Relaxed structures: R-3m RbTmS2(10-14) on P21212 As2SO6(001)

3 cells of RbTmS2(10-14) on 2 of As2SO6(001), with [20-2-1] along [100]; the film is strained by +3.8% and −3.9% in the plane and −0.1% along its normal. The learned potential PET-MAD placed the film on the substrate, for up to three pairs of terminations. DFT then relaxed up to 6 Å on each side of the interface, with the rest of the substrate held and the rest of the film rigid, and the same atoms of each slab alone.

The interface (32 As, 96 O, 21 Rb, 58 S and 21 Tm atoms), relaxed in r2SCAN+rVV10:
228
Lattice="9.2276 0 0 0 11.4766 0 0 0 51.2" pbc="T T F"
O 2.846 4.641 6.515
O 7.46 4.641 6.515
O 1.692 6.801 6.507
O 6.306 6.801 6.507
As 3.345 2.289 7.302
As 7.958 2.289 7.302
S 2.292 5.737 7.265
S 6.906 5.737 7.265
As 1.267 9.22 7.301
As 5.88 9.22 7.301
O 0.397 2.791 7.566
O 5.011 2.791 7.566
O 4.209 8.739 7.563
O 8.823 8.739 7.563
O 3.558 0.543 8.123
O 8.172 0.543 8.123
O 3.41 6.267 8.175
O 8.024 6.267 8.175
O 1.085 10.937 8.153
O 5.699 10.937 8.153
O 1.244 5.235 8.271
O 5.857 5.235 8.271
O 2.7 2.986 8.812
O 7.314 2.986 8.812
O 1.915 8.481 8.789
O 6.528 8.481 8.789
S 0.002 0.009 9.081
S 4.616 0.009 9.081
As 1.04 3.545 9.078
As 5.654 3.545 9.078
As 3.581 7.932 9.052
As 8.195 7.932 9.052
O 0.572 1.081 9.872
O 5.186 1.081 9.872
O 4.017 10.431 9.867
O 8.631 10.431 9.867
O 2.887 4.669 11.181
O 7.501 4.669 11.181
O 1.727 6.805 11.177
O 6.341 6.805 11.177
As 3.384 2.21 12.024
As 7.997 2.21 12.024
S 2.307 5.738 11.958
S 6.921 5.738 11.958
As 1.23 9.267 12.024
As 5.844 9.267 12.024
O 0.434 2.746 12.303
O 5.048 2.746 12.303
O 4.18 8.73 12.303
O 8.793 8.73 12.303
O 3.538 0.527 12.924
O 8.152 0.527 12.924
O 1.231 5.212 12.896
O 5.845 5.212 12.896
O 3.383 6.265 12.896
O 7.996 6.265 12.896
O 1.076 10.95 12.924
O 5.689 10.95 12.924
O 2.741 2.992 13.516
O 7.355 2.992 13.516
O 1.873 8.485 13.516
O 6.486 8.485 13.516
As 1.077 3.529 13.795
As 5.69 3.529 13.795
As 3.537 7.948 13.795
As 8.151 7.948 13.795
S 0 0 13.861
S 4.614 0 13.861
O 0.577 1.068 14.641
O 5.191 1.068 14.641
O 4.036 10.409 14.641
O 8.65 10.409 14.641
O 2.884 4.671 15.843
O 7.498 4.671 15.843
O 1.729 6.806 15.843
O 6.343 6.806 15.843
S 2.307 5.738 16.623
S 6.921 5.738 16.623
As 3.384 2.21 16.689
As 7.997 2.21 16.689
As 1.23 9.267 16.689
As 5.844 9.267 16.689
O 0.434 2.746 16.968
O 5.048 2.746 16.968
O 4.18 8.73 16.968
O 8.793 8.73 16.968
O 3.538 0.527 17.588
O 8.152 0.527 17.588
O 1.231 5.212 17.56
O 5.845 5.212 17.56
O 3.383 6.265 17.56
O 7.996 6.265 17.56
O 1.076 10.95 17.588
O 5.689 10.95 17.588
O 2.741 2.992 18.181
O 7.355 2.992 18.181
O 1.873 8.485 18.181
O 6.486 8.485 18.181
S 0 0 18.526
S 4.614 0 18.526
As 1.077 3.529 18.46
As 5.69 3.529 18.46
As 3.537 7.948 18.46
As 8.151 7.948 18.46
O 0.576 1.073 19.308
O 5.199 1.073 19.303
O 4.036 10.408 19.309
O 8.653 10.4 19.303
O 2.718 4.571 20.594
O 1.393 6.62 20.593
O 7.587 4.766 20.708
O 6.408 6.886 20.736
S 2.238 5.71 21.335
As 1.202 9.128 21.339
As 7.991 2.399 21.393
As 3.445 2.041 21.537
S 6.934 5.785 21.509
As 5.945 9.455 21.555
O 0.43 2.937 21.683
O 8.793 8.646 21.708
O 5.075 2.593 21.767
O 4.27 8.94 21.752
O 3.459 6.451 21.876
O 1.096 10.91 22.024
O 8.237 0.609 22.071
O 5.807 5.18 22.334
O 3.525 0.362 22.595
O 1.489 5.269 22.611
O 7.941 6.259 22.571
O 5.813 11.116 22.578
O 1.932 8.503 22.891
S 0.068 0.025 22.986
O 2.776 2.92 22.956
O 7.365 2.977 22.978
O 6.515 8.574 22.997
As 3.594 7.942 23.085
As 1.141 3.48 23.22
As 5.702 3.482 23.315
As 8.156 8.016 23.308
S 4.668 11.467 23.513
O 0.725 1.067 23.75
O 8.698 10.468 23.799
O 5.04 1.159 24.299
O 4.313 10.293 24.299
S 6.699 3.822 26.094
S 6.678 7.608 26.098
Rb 0.339 5.73 26.182
Rb 0.368 9.596 26.336
Rb 0.275 1.857 26.409
S 3.048 3.809 26.629
S 3.021 7.626 26.646
Tm 4.922 9.6 26.613
S 6.79 11.413 26.575
Tm 4.955 1.821 26.653
Tm 4.912 5.728 26.713
S 2.996 0.022 26.806
S 4.867 1.933 29.299
S 4.873 5.728 29.285
Rb 7.618 7.679 29.337
S 4.846 9.521 29.276
Tm 2.931 3.801 29.415
Rb 7.622 3.797 29.363
Tm 2.928 7.653 29.423
Tm 2.965 11.466 29.451
Rb 7.582 11.459 29.55
S 1.062 1.902 29.648
S 1.054 5.723 29.6
S 1.062 9.553 29.638
S 3.01 0.013 32.149
S 3.01 3.838 32.149
S 3.01 7.664 32.149
Tm 1.07 1.873 32.375
Rb 5.682 1.868 32.378
Tm 1.07 5.699 32.375
Rb 5.682 5.694 32.378
Tm 1.07 9.524 32.375
Rb 5.682 9.519 32.378
S 8.355 3.727 32.604
S 8.355 7.552 32.604
S 8.355 11.378 32.604
S 1.157 1.926 35.096
S 1.157 5.751 35.096
S 1.157 9.577 35.096
Rb 3.829 3.781 35.324
Tm 8.445 3.786 35.322
Rb 3.829 7.606 35.324
Tm 8.445 7.612 35.322
Rb 3.829 11.432 35.324
Tm 8.445 11.437 35.322
S 6.503 1.814 35.55
S 6.503 5.64 35.55
S 6.503 9.465 35.55
S 8.532 0.013 38.042
S 8.532 3.838 38.042
S 8.532 7.664 38.042
Rb 1.977 1.868 38.271
Tm 6.593 1.873 38.268
Rb 1.977 5.694 38.271
Tm 6.593 5.699 38.268
Rb 1.977 9.519 38.271
Tm 6.593 9.524 38.268
S 4.65 3.727 38.497
S 4.65 7.552 38.497
S 4.65 11.378 38.497
S 6.6 1.844 41.088
S 6.6 5.67 41.088
S 6.6 9.495 41.088
Rb 0.001 3.755 41.283
Tm 4.69 3.755 41.285
Rb 0.001 7.581 41.283
Tm 4.69 7.581 41.285
Rb 0.001 11.406 41.283
Tm 4.69 11.407 41.285
S 2.717 1.84 41.367
S 2.717 5.665 41.367
S 2.717 9.491 41.367
Tm 2.595 1.84 44.017
Tm 2.595 5.665 44.017
Tm 2.595 9.491 44.017
S 4.558 3.753 44.058
S 4.558 7.578 44.058
S 4.558 11.404 44.058
S 0.794 3.752 44.447
S 0.794 7.577 44.447
S 0.794 11.403 44.447
Rb 7.267 1.841 44.489
Rb 7.267 5.667 44.489
Rb 7.267 9.492 44.489

The strained slab of R-3m RbTmS2(10-14) alone (21 Rb, 42 S and 21 Tm atoms), relaxed in r2SCAN+rVV10:
84
Lattice="9.2276 0 0 0 11.4766 0 0 0 32" pbc="T T F"
Rb 0.303 1.905 6.905
Rb 0.303 5.731 6.894
Rb 0.303 9.557 6.901
S 6.71 3.818 6.975
S 6.71 7.644 6.975
S 6.709 11.47 6.973
Tm 4.951 1.906 7.423
S 3.032 3.819 7.37
Tm 4.951 5.731 7.423
S 3.032 7.644 7.369
Tm 4.951 9.557 7.423
S 3.032 11.47 7.37
S 4.829 1.906 10.01
S 4.829 5.731 10.011
S 4.829 9.557 10.01
Tm 2.896 3.817 10.104
Rb 7.589 3.817 10.1
Tm 2.896 7.643 10.104
Rb 7.589 7.642 10.1
Tm 2.896 11.468 10.104
Rb 7.591 11.468 10.096
S 1.024 1.902 10.298
S 1.024 5.728 10.297
S 1.024 9.553 10.298
S 2.956 0.014 12.836
S 2.956 3.839 12.836
S 2.956 7.665 12.836
Tm 1.017 1.874 13.062
Rb 5.628 1.869 13.064
Tm 1.017 5.7 13.062
Rb 5.628 5.695 13.064
Tm 1.017 9.525 13.062
Rb 5.628 9.52 13.064
S 8.302 3.728 13.29
S 8.302 7.553 13.29
S 8.302 11.379 13.29
S 1.104 1.927 15.782
S 1.104 5.752 15.782
S 1.104 9.578 15.782
Rb 3.776 3.782 16.011
Tm 8.392 3.787 16.008
Rb 3.776 7.607 16.011
Tm 8.392 7.613 16.008
Rb 3.776 11.433 16.011
Tm 8.392 11.438 16.008
S 6.449 1.815 16.237
S 6.449 5.641 16.237
S 6.449 9.466 16.237
S 8.479 0.014 18.729
S 8.479 3.839 18.729
S 8.479 7.665 18.729
Rb 1.924 1.869 18.957
Tm 6.539 1.874 18.955
Rb 1.924 5.695 18.957
Tm 6.539 5.7 18.955
Rb 1.924 9.52 18.957
Tm 6.539 9.525 18.955
S 4.597 3.728 19.184
S 4.597 7.553 19.184
S 4.597 11.379 19.184
S 6.547 1.845 21.775
S 6.547 5.671 21.775
S 6.547 9.496 21.775
Tm 4.637 3.756 21.971
Rb 9.175 3.756 21.97
Tm 4.637 7.582 21.971
Rb 9.175 7.582 21.97
Tm 4.637 11.408 21.971
Rb 9.175 11.408 21.97
S 2.664 1.841 22.054
S 2.664 5.666 22.054
S 2.664 9.492 22.054
Tm 2.541 1.841 24.704
S 4.505 3.754 24.745
Tm 2.541 5.666 24.704
S 4.505 7.579 24.745
Tm 2.541 9.492 24.704
S 4.505 11.405 24.745
S 0.74 3.753 25.133
S 0.74 7.578 25.133
S 0.74 11.404 25.133
Rb 7.214 1.842 25.176
Rb 7.214 5.668 25.176
Rb 7.214 9.493 25.176
